Relaxed structures: amorphous In74Al13Hf13 oxide

A learned potential made each cell by melting and quenching, and DFT then relaxed it at 0 K.

A cell of the glass, with its volume free (Al5Hf5In29O61), relaxed in r2SCAN+rVV10:
100
Lattice="10.9375 0 0 0 10.9375 0 0 0 10.9375" pbc="T T T"
In 3.753 6.043 0.214
In 4.516 2.617 0.33
O 10.725 7.005 0.334
O 2.475 2.577 0.443
Hf 1.735 0.683 0.532
O 8.559 8.948 0.542
O 6.617 3.34 0.57
In 10.727 9.044 0.842
O 7.737 0.79 0.863
In 3.895 9.064 0.926
In 0.381 4.951 1.158
O 10.838 0.153 1.445
O 2.359 5.246 1.513
In 8.861 7.009 1.502
Hf 6.959 9.948 1.635
O 7.684 5.308 1.787
O 4.394 7.128 2.042
O 4.99 1.708 2.131
O 10.573 3.201 2.196
In 9.272 1.285 2.25
O 2.22 9.132 2.319
O 5.094 9.856 2.528
O 2.128 0.956 2.694
O 7.367 8.065 2.704
O 10.326 5.926 2.802
O 10.267 8.694 2.939
O 5.148 4.64 2.967
In 6.194 2.93 3.212
O 7.946 10.743 3.203
In 6.299 6.35 3.28
In 3.292 5.414 3.358
In 9.143 4.388 3.546
In 0.792 10.264 3.459
In 4.056 0.651 3.639
O 8.146 2.537 3.628
In 1.034 2.481 3.797
In 3.676 8.412 3.763
O 10.51 0.944 4.027
In 0.233 7.195 4.28
In 8.37 9.097 4.339
O 2.486 3.847 4.399
O 2.291 6.888 4.432
O 7.718 5.455 4.654
O 4.923 7.006 4.781
O 5.233 2.004 4.935
O 10.392 3.454 5.046
O 3.848 10.054 4.992
O 0.888 9.185 5.277
O 9.463 7.697 5.43
O 2.197 1.357 5.478
In 9.202 1.664 5.527
O 6.818 8.583 5.8
O 0.333 5.731 5.944
O 8.974 10.518 5.953
In 3.106 3.053 6.193
In 2.329 10.399 6.407
In 8.254 6.304 6.49
Al 5.909 2.032 6.577
O 7.58 2.545 6.692
Al 10.842 4.094 6.667
In 2.06 6.479 6.741
Hf 5.117 7.65 6.702
O 3.15 8.321 7.028
In 10.294 8.893 6.997
In 7.301 10.126 7.128
O 4.816 3.194 7.343
O 3.948 5.898 7.341
O 5.767 0.512 7.424
O 10.085 2.388 7.383
O 1.573 3.877 7.429
O 6.393 6.239 7.415
O 9.398 4.793 7.62
O 0.581 10.315 7.793
Al 8.487 3.249 8.136
O 8.904 7.621 8.09
O 0.73 7.411 8.204
O 5.868 8.91 8.312
O 3.24 10.633 8.315
Hf 5.304 4.859 8.489
In 10.161 0.732 8.813
O 8.599 10.194 8.781
In 2.06 8.901 8.952
O 7.135 4.115 9.052
Hf 4.962 10.653 9.244
In 10.147 6.276 9.263
O 8.655 2.122 9.528
In 1.746 3.358 9.492
In 7.571 8.358 9.643
O 3.727 4.239 9.793
O 0.79 1.533 9.864
O 5.691 1.472 9.913
O 0.202 4.604 10.07
O 3.324 7.854 10.263
O 5.647 5.834 10.353
O 8.245 6.333 10.385
O 1.145 9.836 10.523
Al 7.269 1.949 10.569
O 5.943 9.498 10.795
O 3.601 0.004 10.925
Al 7.122 4.983 10.898

A cell of the glass, with its volume free (Al5Hf5In29O61), relaxed in r2SCAN+rVV10:
100
Lattice="10.8271 0 0 0 10.8271 0 0 0 10.8271" pbc="T T T"
Al 4.086 2.565 0.019
Hf 10.254 8.834 0.057
O 1.603 9.733 0.428
O 8.262 1.622 0.499
In 6.881 8.388 0.506
O 0.297 7.115 0.68
O 2.585 2.381 0.884
O 5.556 2.715 1.021
In 4.348 6.321 1.048
O 0.087 2 1.057
O 10.822 4.484 1.283
O 8.638 7.697 1.444
In 3.501 9.388 1.36
O 2.691 4.986 1.57
O 9.915 10.108 1.615
In 6.399 0.936 1.687
O 5.926 5.187 1.834
O 4.313 0.349 1.883
O 5.234 8.119 1.892
In 9.861 6.151 2.095
In 9.413 1.192 2.322
Hf 1.378 3.258 2.309
O 2.622 7.813 2.434
O 7.116 9.978 2.483
O 7.67 2.239 3.07
In 5.795 3.64 3.202
In 8.907 9.061 3.15
O 1.781 10.694 3.289
Al 3.552 0.752 3.432
In 2.707 6.058 3.532
O 2.407 2.119 3.746
O 10.557 2.402 3.728
O 10.437 7.631 3.702
O 9.197 5.137 3.767
In 1.315 8.771 3.844
In 5.865 9.01 3.855
O 4.94 1.869 4.04
O 1.441 4.533 3.965
O 9.612 10.774 4.284
O 4.271 4.923 4.392
O 4.139 10.148 4.394
O 7.751 7.929 4.524
In 8.705 3.328 4.669
Hf 0.761 0.92 4.81
O 6.814 4.241 4.938
O 2.302 7.369 5.142
In 9.209 6.566 5.221
In 2.905 3.575 5.363
O 6.959 10.352 5.41
O 5.259 7.875 5.561
In 5.832 5.853 5.681
Al 8.69 0.244 5.836
In 5.707 1.167 5.846
O 1.307 9.862 5.792
O 7.786 1.847 6.065
In 3.456 9.112 6.094
O 1.803 1.956 6.219
O 10.285 1.055 6.486
In 7.227 8.584 6.654
O 4.445 2.744 6.904
O 9.226 3.859 6.889
O 1.85 4.492 6.944
In 1.561 6.487 6.913
O 7.67 6.485 6.891
O 10.358 6.634 6.899
O 8.937 9.737 7.023
O 4.424 10.788 7.126
O 4.801 5.491 7.452
In 0.291 3.076 7.575
Al 7.993 2.606 7.696
O 3.009 7.819 7.698
In 0.082 9.988 7.663
In 2.967 1.408 7.877
Al 5.068 3.894 8.116
O 6.974 0.825 8.342
In 9.073 5.583 8.283
O 5.963 8.723 8.264
O 6.781 3.668 8.393
O 1.948 10.524 8.519
In 4.745 7.092 8.762
O 9.223 2.155 8.898
O 0.279 8.241 8.996
O 1.522 2.367 9.085
Hf 5.339 10.512 9.055
O 0.037 4.703 9.222
In 2.246 8.669 9.504
O 4.175 1.244 9.675
Hf 8.358 0.339 9.763
O 4.493 3.978 9.806
O 10.343 10.711 9.753
O 8.434 9.05 10.003
O 3.036 6.685 10.177
O 4.216 9.147 10.162
O 8.433 4.944 10.292
O 5.947 6.614 10.389
In 1.307 0.878 10.539
In 9.744 3.31 10.614
In 6.488 4.45 10.712
In 1.353 5.53 10.68
O 6.518 10.521 10.714

A cell of the glass, with its volume free (Al5Hf5In29O61), relaxed in r2SCAN+rVV10:
100
Lattice="10.933 0 0 0 10.933 0 0 0 10.933" pbc="T T T"
O 9.043 10.362 0.155
Al 2.937 10.772 0.151
O 6.665 2.628 0.492
In 10.467 0.91 0.567
O 0.707 2.953 0.615
O 3.803 3.911 0.907
O 6.669 5.278 0.883
O 9.421 7.602 1.073
In 4.779 2.077 1.378
O 9.56 4.627 1.419
In 6.031 7.206 1.444
Al 8.674 9.16 1.376
In 0.152 6.324 1.515
O 6.956 9.049 1.703
O 3.555 0.042 1.772
Hf 7.656 3.715 1.871
O 8.936 1.914 1.987
O 2.141 6.566 2.145
O 0.616 1.078 2.473
O 6.097 1.063 2.708
In 10.709 3.039 2.667
In 2.983 4.559 2.726
In 5.343 10.08 2.665
O 4.63 8.165 2.83
O 9.46 9.875 2.773
O 1.763 9.251 3.083
O 3.524 2.374 3.239
O 6.134 3.552 3.234
Hf 2.227 0.359 3.331
Al 2.967 7.723 3.334
O 6.95 6.501 3.363
In 8.275 0.563 3.478
O 8.986 3.818 3.717
O 1.198 4.144 3.653
O 10.805 6.557 3.701
In 10.756 8.684 3.847
O 3.782 5.933 4.087
In 8.845 5.894 4.136
O 4.141 0.028 4.28
O 6.905 10.135 4.444
Hf 5.131 1.94 4.55
In 5.769 5.129 4.559
In 6.733 8.136 4.801
O 8.81 7.834 4.947
O 9.71 0.979 5.043
O 2.93 8.283 5.119
O 7.128 1.63 5.151
O 1.666 0.526 5.279
In 0.842 5.198 5.419
In 8.828 2.865 5.649
O 4.873 3.601 5.702
O 7.797 4.872 5.688
O 0.106 9.308 5.783
Al 0.038 0.109 5.908
O 5.792 6.691 5.99
O 10.8 3.465 6.096
In 3.455 10.13 6.059
In 3.733 6.857 6.284
Hf 6.817 0.008 6.466
O 4.944 0.962 6.501
O 5.708 9.259 6.57
O 2.535 5.237 6.749
O 0.115 6.44 6.944
In 9.706 8.107 6.857
O 8.428 9.947 7.108
In 0.869 2.351 7.493
O 8.023 2.984 7.612
In 4.122 3.954 7.609
O 0.107 0.441 7.652
Hf 7.598 4.973 7.707
O 8.18 6.924 7.684
O 2.893 10.419 7.973
O 2.826 2.352 8.106
In 6.227 7.748 8.092
O 4.194 7.644 8.164
O 5.795 5.397 8.362
O 6.641 0.359 8.648
In 4.385 0.913 8.62
In 1.377 5.947 8.646
In 1.077 9.725 8.839
O 0.716 3.848 8.905
O 10.133 8.702 8.891
O 5.346 2.901 9.05
In 8.381 10.032 9.193
O 3.201 4.905 9.367
O 1.915 7.844 9.422
In 7.34 2.217 9.466
O 8.494 4.99 9.515
Al 3.642 7.995 9.804
O 7.341 8.27 9.817
In 9.105 7.02 9.932
O 9.364 1.993 10.005
In 2.363 3.174 10.249
In 10.117 3.942 10.332
O 3.952 9.614 10.347
In 5.12 4.928 10.387
O 0.038 5.987 10.365
O 3.592 1.43 10.577
O 1.222 10.791 10.662
O 4.642 6.95 10.842

A cell of the glass, with its volume free (Al5Hf5In29O61), relaxed in r2SCAN+rVV10:
100
Lattice="10.947 0 0 0 10.947 0 0 0 10.947" pbc="T T T"
O 6.01 1.452 0.27
Al 6.441 8.778 0.509
O 7.694 10.001 0.55
O 3.225 7.41 0.735
O 6.977 7.091 0.883
O 0.03 7.717 1.066
Hf 1.876 0.926 1.324
O 6.514 4.373 1.267
O 9.801 4.777 1.384
In 9.031 6.746 1.517
In 1.627 6.345 1.56
O 0.414 10.298 1.611
O 8.453 1.598 1.681
In 4.839 3.016 1.846
O 0.34 2.085 1.99
O 5.687 9.302 1.992
O 3.237 10.612 1.977
In 6.783 0.153 2.21
In 8.274 3.634 2.24
In 3.772 8.653 2.351
O 2.92 2.191 2.571
Al 0.139 8.814 2.741
In 9.997 0.599 2.804
In 6.126 6.261 2.847
O 2.005 4.915 2.933
O 9.414 8.156 2.99
O 5.607 1.55 3.184
O 8.061 5.628 3.179
O 1.708 8.044 3.154
O 5.069 4.335 3.483
O 4.284 6.912 3.491
In 0.911 3.276 3.637
O 8.178 10.941 3.843
In 3.819 0.581 3.921
O 6.961 7.918 4.133
O 10.636 9.824 4.188
O 7.988 3.186 4.278
O 4.373 9.423 4.449
In 3.355 5.22 4.489
O 10.759 1.527 4.63
Hf 8.638 9.024 4.746
O 2.122 10.739 4.703
O 10.574 4.52 4.815
In 5.971 3.055 4.927
In 8.829 5.54 5.082
In 2.593 8.497 5.071
Al 5.731 8.565 5.184
In 8.778 1.552 5.424
O 2.081 3.6 5.452
O 4.621 1.509 5.665
Hf 0.592 10.902 5.939
O 9.167 7.486 5.962
O 4.767 4.434 6.118
O 2.675 6.566 6.07
O 6.774 9.704 6.065
O 9.341 10.467 6.257
O 5.229 7.435 6.433
O 7.059 2.094 6.535
O 1.249 8.999 6.495
In 0.375 4.022 6.721
In 3.42 2.725 6.868
O 8.138 5.05 6.987
In 5.892 0.435 7.141
O 9.856 2.442 7.091
O 1.926 1.263 7.194
Hf 4.239 5.93 7.47
O 10.902 5.791 7.732
In 1.198 7.402 7.763
O 4.454 9.963 7.757
In 8.077 3.237 8.014
In 8.996 6.717 8.023
O 0.172 10.718 7.992
O 3.19 4.342 8.199
In 5.866 8.445 8.2
Hf 9.158 9.98 8.231
O 7.626 0.351 8.566
O 4.486 1.628 8.573
O 7.876 8.421 8.553
In 2.889 0.1 8.671
O 3.063 7.225 8.719
O 5.659 6.315 8.848
O 0.635 3.482 8.853
O 10.467 8.279 8.87
In 10.894 1.564 8.957
O 6.474 3.539 9.273
O 9.174 2.675 9.833
Al 5.304 2.418 9.925
O 8.707 5.786 9.927
In 2.381 3.724 9.977
O 2.28 9.54 10.036
Al 3.467 8.191 10.144
O 9.864 10.875 10.075
O 5.172 8.721 10.216
O 1.909 1.445 10.311
In 10.296 4.489 10.31
In 6.671 5.361 10.364
In 8.034 0.977 10.594
In 0.232 9.286 10.582
O 1.254 5.184 10.849
O 4.169 3.407 10.876

A cell of the glass, with its volume free (Al5Hf5In29O61), relaxed in r2SCAN+rVV10:
100
Lattice="10.8412 0 0 0 10.8412 0 0 0 10.8412" pbc="T T T"
O 1.937 9.027 0.02
O 6.542 4.946 0.052
O 4.151 5.931 0.099
Al 10.508 1.256 0.164
O 10.329 10.258 0.438
O 3.136 3.448 0.504
O 1.561 6.307 0.585
O 1.505 1.234 0.961
O 9.015 4.431 0.955
In 3.251 7.548 1.016
O 6.943 7.592 1.022
In 8.479 8.969 0.997
O 9.734 7.072 1.077
Hf 4.966 4.376 1.208
O 6.287 2.785 1.386
O 9.674 1.904 1.656
In 1.32 10.042 1.779
O 5.631 10.669 1.919
In 7.655 5.909 2.005
Hf 0.501 6.252 2.253
In 2.19 2.722 2.364
O 0.489 4.114 2.427
Al 9.564 3.524 2.456
O 3.281 8.965 2.531
O 5.525 5.723 2.652
O 8.874 9.693 2.866
In 5.712 1.744 3.028
O 4.203 3.479 2.954
O 0.681 8.248 2.974
O 3.748 0.918 3.24
O 2.453 6.37 3.155
Al 4.479 10.1 3.212
O 0.861 0.395 3.397
In 9.603 0.682 3.396
O 8.343 4.533 3.448
O 8.187 7.195 3.77
In 4.021 5.246 4.094
O 10.498 5.92 4.129
O 9.775 2.589 4.159
O 7.277 1.257 4.374
Hf 2.245 8.123 4.447
In 9.812 8.491 4.4
O 5.852 9.839 4.432
O 2.057 3.026 4.506
In 6.379 7.63 4.731
In 2.331 0.831 4.817
In 0.245 4.038 4.904
Al 8.738 5.756 4.907
O 3.33 9.802 4.879
O 4.345 7.251 4.991
O 0.713 9.286 5.444
Al 7.368 10.514 5.402
O 9.197 10.48 5.361
In 8.193 2.67 5.696
O 7.101 5.959 5.758
O 2.013 6.89 5.964
O 9.21 4.441 6.097
O 3.895 4.738 6.088
O 9.675 7.121 6.155
O 7.268 8.854 6.2
O 3.995 1.343 6.371
In 4.794 10.193 6.36
O 1.213 1.355 6.491
In 2.667 3.124 6.657
Hf 0.01 10.665 6.793
O 6.583 3.242 6.907
O 0.875 4.214 6.916
O 6.607 0.365 6.969
Hf 3.882 6.577 7.032
O 9.362 1.565 7.183
In 0.562 6.309 7.326
O 4.273 8.591 7.477
In 7.155 5.099 7.642
In 8.539 8.061 7.626
In 5.256 2.067 7.933
O 1.347 9.767 8.138
O 9.515 9.847 8.198
O 5.326 5.983 8.268
In 10.321 3.066 8.365
O 2.468 6.514 8.476
O 3.44 3.183 8.622
In 8.049 0.502 8.669
O 10.383 7.283 8.878
O 8.568 4.2 8.95
O 7.794 6.78 9.022
In 3.143 9.257 9.079
O 3.992 0.345 9.441
O 0.635 1.605 9.442
O 0.392 4.611 9.498
O 6.397 1.613 9.611
In 0.141 9.063 9.689
O 9.093 1.731 10.004
In 2.596 1.791 10.011
In 2.392 5.024 9.961
In 5.959 6.926 10.094
In 9.552 5.761 10.155
O 7.493 9.855 10.15
O 4.644 8.609 10.454
In 7.68 3.117 10.65
In 5.63 10.587 10.718

A cell of the glass, with its volume free (Al5Hf5In29O61), relaxed in r2SCAN+rVV10:
100
Lattice="10.9375 0 0 0 10.9375 0 0 0 10.9375" pbc="T T T"
In 5.147 3.209 0.155
Hf 3.741 9.509 0.233
O 5.717 9.955 0.152
O 10.273 6.277 0.336
O 3.133 2.708 0.374
O 0.469 3.337 0.391
In 9.045 8.298 0.685
O 10.787 0.671 0.947
O 6.668 4.416 0.906
O 7.467 6.95 1.229
O 2.092 8.385 1.251
O 4.55 7.767 1.359
O 2.814 10.856 1.392
In 6.819 0.244 1.543
In 2.088 4.272 1.502
O 5.548 1.831 1.723
O 8.206 1.857 1.697
O 9.239 4.129 1.84
In 0.865 9.94 1.839
Hf 10.244 2.338 1.922
O 8.061 9.603 2.034
Al 7.566 3.485 2.112
In 3.574 1.624 2.338
In 10.271 5.952 2.368
O 10.297 8.045 2.374
In 6.289 8.173 2.494
O 3.853 3.784 2.554
O 1.449 5.841 2.676
In 3.022 7.231 2.752
O 0.974 2.943 2.985
O 5.527 10.058 3.126
O 6.936 3.591 3.804
In 9.229 9.014 3.844
O 0.409 10.127 3.808
O 9.648 2.079 4.052
In 5.019 4.408 4.114
O 4.481 6.411 4.137
O 7.56 7.734 4.112
O 9.677 5.422 4.225
O 3.555 0.949 4.278
O 2.756 8.572 4.347
In 0.047 3.783 4.709
Hf 4.91 10.526 4.976
In 10.67 0.574 5.208
Al 1.282 9.018 5.244
In 7.828 2.369 5.318
O 10.683 8.092 5.287
O 8.902 10.413 5.266
O 6.57 0.605 5.424
Al 10.276 6.433 5.502
O 4.061 3.589 5.728
O 0.78 5.461 5.824
In 3.726 7.31 5.909
O 5.236 8.742 5.947
O 0.851 2.288 6
In 6.971 7.539 6.039
In 2.894 1.864 6.078
O 1.341 10.555 6.176
O 9.373 3.633 6.326
O 6.2 5.694 6.575
Al 7.699 10.687 6.609
O 8.976 6.593 6.711
O 3.974 0.234 6.829
O 1.998 8.09 6.823
O 8.787 1.099 7.157
O 6.785 3.062 7.26
In 7.978 4.828 7.295
O 7.815 9.02 7.313
In 4.9 4.123 7.574
O 3.551 5.888 7.617
In 10.48 2.421 7.696
In 1.485 5.824 7.68
O 6.333 0.032 8.012
In 9.617 8.096 8.105
In 2.019 9.9 8.085
O 3.547 2.454 8.177
Al 4.646 0.825 8.445
O 10.757 9.768 8.402
O 0.729 4 8.583
O 0.102 6.741 8.833
O 0.855 1.08 8.885
In 7.547 1.694 8.903
O 8.29 5.007 9.348
In 6.778 9.345 9.332
O 3.537 10.729 9.429
O 5.769 7.441 9.523
O 5.643 1.834 9.643
O 9.441 2.351 9.575
O 5.294 4.84 9.641
In 1.985 2.617 9.659
In 3.932 6.527 9.668
O 8.274 7.805 9.744
O 2.76 8.328 9.668
Hf 10.279 0.099 9.952
O 8.304 10.787 10.007
In 10.179 4.519 10.124
Hf 6.974 6.043 10.463
In 1.05 7.371 10.65
O 2.36 5.61 10.672
O 10.809 9.262 10.91
